Relaxed structures: C2/m TaAs2(100) on P21/c Ba2Bi2O5(10-1)

5 cells of TaAs2(100) on 2 of Ba2Bi2O5(10-1), with [001] along [010]; the film is strained by +1.2% and −3.0% in the plane and +0.8% along its normal. The learned potential PET-MAD placed the film on the substrate, for up to three pairs of terminations. DFT then relaxed up to 6 Å on each side of the interface, with the rest of the substrate held and the rest of the film rigid, and the same atoms of each slab alone.

The interface (60 As, 32 Ba, 32 Bi, 80 O and 30 Ta atoms), relaxed in r2SCAN+rVV10:
234
Lattice="7.5427 0 0 0 17.2406 0 0 0 44.8" pbc="T T F"
Ba 0.66 6.762 6.546
Ba 0.66 15.382 6.546
O 1.459 0.677 6.663
O 1.459 9.297 6.663
Bi 2.479 2.457 6.776
Bi 2.479 11.078 6.776
O 2.978 6.426 7.064
O 2.978 15.046 7.064
O 0.318 3.999 7.165
O 0.318 12.619 7.165
O 4.264 1.748 7.639
O 4.264 10.368 7.639
Bi 4.588 5.367 7.7
Bi 4.588 13.987 7.7
Ba 6.76 1.452 7.898
O 5.864 7.023 7.881
Ba 6.76 10.073 7.898
O 5.864 15.643 7.881
O 1.994 2.577 8.909
Ba 3.182 8.35 8.861
O 1.994 11.197 8.909
Ba 3.182 16.971 8.861
Bi 0.833 4.322 9.209
Bi 0.833 12.942 9.209
O 0.628 8.157 9.37
O 0.628 16.777 9.37
O 3.927 5.553 9.699
O 3.927 14.173 9.699
O 6.839 3.179 10.011
O 6.839 11.8 10.011
Bi 6.623 7.065 10.185
Bi 6.623 15.686 10.185
Ba 4.309 2.9 10.439
Ba 4.309 11.521 10.439
O 5.502 0.195 10.465
O 5.502 8.816 10.465
Ba 0.582 1.342 11.545
O 1.77 4.078 11.504
Ba 0.582 9.962 11.545
O 1.77 12.698 11.504
Bi 2.849 5.858 11.776
Bi 2.849 14.479 11.776
O 3.107 1.109 11.928
O 3.107 9.729 11.928
O 0 7.272 12.263
O 0 15.893 12.263
O 4.436 4.816 12.598
O 4.436 13.436 12.598
Bi 4.694 0.066 12.749
Bi 4.694 8.686 12.749
O 5.773 1.847 13.022
Ba 6.961 4.582 12.981
O 5.773 10.467 13.022
Ba 6.961 13.203 12.981
O 2.001 5.739 14.044
O 2.001 14.36 14.044
Ba 3.19 3.003 14.084
Ba 3.19 11.624 14.084
Bi 0.923 7.52 14.316
Bi 0.923 16.14 14.316
O 0.665 2.77 14.468
O 0.665 11.391 14.468
O 3.771 0.313 14.803
O 3.771 8.934 14.803
O 6.878 6.477 15.138
O 6.878 15.097 15.138
Bi 6.62 1.727 15.289
Bi 6.62 10.348 15.289
Ba 4.353 6.244 15.521
Ba 4.353 14.864 15.521
O 5.541 3.508 15.562
O 5.541 12.128 15.562
Ba 0.582 4.665 16.624
O 1.77 7.401 16.584
Ba 0.582 13.285 16.624
O 1.77 16.021 16.584
Bi 2.849 0.561 16.856
Bi 2.849 9.181 16.856
O 3.107 4.432 17.008
O 3.107 13.052 17.008
O 0 1.975 17.343
O 0 10.595 17.343
O 4.436 8.138 17.677
O 4.436 16.759 17.677
Bi 4.694 3.389 17.829
Bi 4.694 12.009 17.829
O 5.773 5.169 18.101
Ba 6.961 7.905 18.061
O 5.773 13.79 18.101
Ba 6.961 16.525 18.061
O 2.001 0.442 19.124
O 2.001 9.062 19.124
Ba 3.19 6.326 19.164
Ba 3.19 14.947 19.164
Bi 0.923 2.222 19.396
Bi 0.923 10.842 19.396
O 0.665 6.093 19.547
O 0.665 14.713 19.547
O 3.771 3.636 19.882
O 3.771 12.256 19.882
O 6.878 1.179 20.217
O 6.878 9.8 20.217
Bi 6.62 5.05 20.369
Bi 6.62 13.67 20.369
Ba 4.294 1.005 20.458
O 5.649 15.498 20.621
O 5.606 6.834 20.654
Ba 4.348 9.712 20.661
O 3.046 16.068 21.42
Ba 0.654 8.005 21.593
Ba 0.635 16.554 21.604
O 1.842 1.934 21.671
O 3.124 7.641 21.671
O 1.779 10.77 21.738
Bi 2.737 3.802 21.97
Bi 2.743 12.582 22.06
O 7.493 14 22.511
O 0.001 5.43 22.643
Bi 4.596 15.552 22.62
Bi 4.517 6.65 22.743
O 4.967 0.301 22.844
O 4.446 3.196 22.961
O 4.342 11.671 23.094
Ba 6.81 2.219 23.175
O 5.257 8.558 23.461
Ba 6.961 11.391 23.512
O 0.626 9.139 23.997
O 1.773 3.38 24.104
O 2.633 15.39 24.145
O 1.8 12.542 24.245
O 2.894 6.166 24.277
O 0.16 17.172 24.263
Ba 2.644 0.781 24.441
Ba 2.993 9.781 24.5
Bi 0.755 14.495 24.54
Bi 0.987 5.256 24.57
Bi 6.782 7.996 24.952
Ba 4.232 4.136 25.418
Ba 3.977 13.551 25.37
Bi 5.989 16.834 25.648
O 6.41 2.606 25.985
O 6.415 12.675 26.044
O 6.23 5.598 26.222
O 6.136 9.624 26.184
As 1.174 0.58 27.633
As 0.991 7.546 27.603
As 1.16 14.406 27.634
Ta 6.703 2.222 27.743
As 1.1 4.04 27.722
As 1.136 10.918 27.735
Ta 6.753 12.681 27.839
As 3.952 16.074 27.894
Ta 6.678 5.758 27.975
As 3.779 9.167 28.029
Ta 6.624 9.311 27.987
As 3.908 2.206 28.061
As 3.923 5.791 28.221
Ta 6.779 16.125 28.244
As 4.09 12.591 28.304
As 5.446 3.916 29.606
Ta 2.882 0.527 29.736
As 5.374 7.527 29.697
As 5.45 10.895 29.746
Ta 2.872 14.386 29.744
As 5.483 14.473 29.729
As 5.487 0.538 29.753
Ta 2.828 4 29.761
Ta 2.752 7.494 29.768
Ta 2.826 10.884 29.799
As 0.847 2.255 30.149
As 0.847 12.646 30.195
As 0.788 5.711 30.254
As 0.768 9.221 30.255
As 0.875 16.077 30.273
As 3.325 2.283 31.758
As 3.307 5.736 31.78
As 3.308 9.178 31.786
As 3.324 12.642 31.784
As 3.361 16.075 31.771
As 6.247 0.581 32.117
As 6.227 3.992 32.097
As 6.219 7.454 32.105
As 6.244 10.933 32.133
As 6.245 14.334 32.119
Ta 1.329 0.563 32.285
Ta 1.302 4.004 32.279
Ta 1.292 7.459 32.297
Ta 1.308 10.916 32.296
Ta 1.325 14.359 32.292
Ta 5.07 2.289 33.789
Ta 5.07 5.737 33.789
Ta 5.07 9.185 33.789
Ta 5.07 12.634 33.789
Ta 5.07 16.082 33.789
As 0.15 2.286 33.903
As 0.15 5.734 33.903
As 0.15 9.183 33.903
As 0.15 12.631 33.903
As 0.15 16.079 33.903
As 3.067 0.564 34.37
As 3.067 4.012 34.37
As 3.067 7.46 34.37
As 3.067 10.908 34.37
As 3.067 14.357 34.37
As 5.577 0.565 35.799
As 5.577 4.013 35.799
As 5.577 7.461 35.799
As 5.577 10.91 35.799
As 5.577 14.358 35.799
As 0.968 2.283 36.196
As 0.968 5.731 36.196
As 0.968 9.179 36.196
As 0.968 12.627 36.196
As 0.968 16.076 36.196
Ta 3.571 2.288 36.439
Ta 3.571 5.736 36.439
Ta 3.571 9.184 36.439
Ta 3.571 12.633 36.439
Ta 3.571 16.081 36.439
Ta 7.304 0.56 37.749
Ta 7.304 4.008 37.749
Ta 7.304 7.456 37.749
Ta 7.304 10.904 37.749
Ta 7.304 14.352 37.749
As 2.395 0.563 38.088
As 2.395 4.011 38.088
As 2.395 7.459 38.088
As 2.395 10.907 38.088
As 2.395 14.355 38.088
As 5.529 2.282 38.389
As 5.529 5.73 38.389
As 5.529 9.178 38.389
As 5.529 12.626 38.389
As 5.529 16.074 38.389

The strained slab of C2/m TaAs2(100) alone (60 As and 30 Ta atoms), relaxed in r2SCAN+rVV10:
90
Lattice="7.5427 0 0 0 17.2406 0 0 0 24" pbc="T T F"
As 0.736 0.455 6.445
As 0.736 3.903 6.445
As 0.736 7.351 6.445
As 0.737 10.799 6.445
As 0.736 14.247 6.445
As 3.937 2.178 6.929
As 3.937 5.627 6.929
As 3.938 9.075 6.929
As 3.938 12.523 6.929
As 3.938 15.971 6.929
Ta 6.633 2.179 7.295
Ta 6.633 5.627 7.295
Ta 6.633 9.075 7.295
Ta 6.633 12.523 7.295
Ta 6.633 15.971 7.295
Ta 2.715 0.454 8.619
Ta 2.715 3.903 8.619
Ta 2.715 7.351 8.619
Ta 2.715 10.799 8.619
Ta 2.715 14.247 8.619
As 5.309 0.455 8.799
As 5.309 3.903 8.799
As 5.309 7.351 8.799
As 5.309 10.799 8.799
As 5.309 14.247 8.799
As 0.762 2.178 9.25
As 0.762 5.627 9.25
As 0.762 9.075 9.25
As 0.763 12.523 9.25
As 0.762 15.971 9.25
As 3.257 2.179 10.683
As 3.257 5.627 10.683
As 3.257 9.075 10.683
As 3.257 12.523 10.683
As 3.257 15.971 10.683
As 6.156 0.455 11.13
As 6.157 3.903 11.13
As 6.157 7.351 11.13
As 6.156 10.8 11.13
As 6.157 14.248 11.13
Ta 1.253 0.454 11.261
Ta 1.253 3.902 11.261
Ta 1.253 7.35 11.261
Ta 1.253 10.799 11.261
Ta 1.253 14.247 11.261
Ta 4.994 2.18 12.764
Ta 4.994 5.628 12.764
Ta 4.994 9.076 12.764
Ta 4.994 12.524 12.764
Ta 4.994 15.973 12.764
As 0.073 2.177 12.877
As 0.073 5.625 12.877
As 0.073 9.073 12.877
As 0.073 12.521 12.877
As 0.073 15.97 12.877
As 2.991 0.455 13.344
As 2.991 3.903 13.344
As 2.991 7.351 13.344
As 2.991 10.799 13.344
As 2.991 14.247 13.344
As 5.501 0.456 14.773
As 5.501 3.904 14.773
As 5.501 7.352 14.773
As 5.501 10.8 14.773
As 5.501 14.248 14.773
As 0.892 2.174 15.17
As 0.892 5.622 15.17
As 0.892 9.07 15.17
As 0.892 12.518 15.17
As 0.892 15.966 15.17
Ta 3.495 2.179 15.413
Ta 3.495 5.627 15.413
Ta 3.495 9.075 15.413
Ta 3.495 12.523 15.413
Ta 3.495 15.972 15.413
Ta 7.228 0.45 16.723
Ta 7.228 3.898 16.723
Ta 7.228 7.347 16.723
Ta 7.228 10.795 16.723
Ta 7.228 14.243 16.723
As 2.318 0.454 17.063
As 2.318 3.902 17.063
As 2.318 7.35 17.063
As 2.318 10.798 17.063
As 2.318 14.246 17.063
As 5.452 2.172 17.364
As 5.452 5.621 17.364
As 5.452 9.069 17.364
As 5.452 12.517 17.364
As 5.452 15.965 17.364
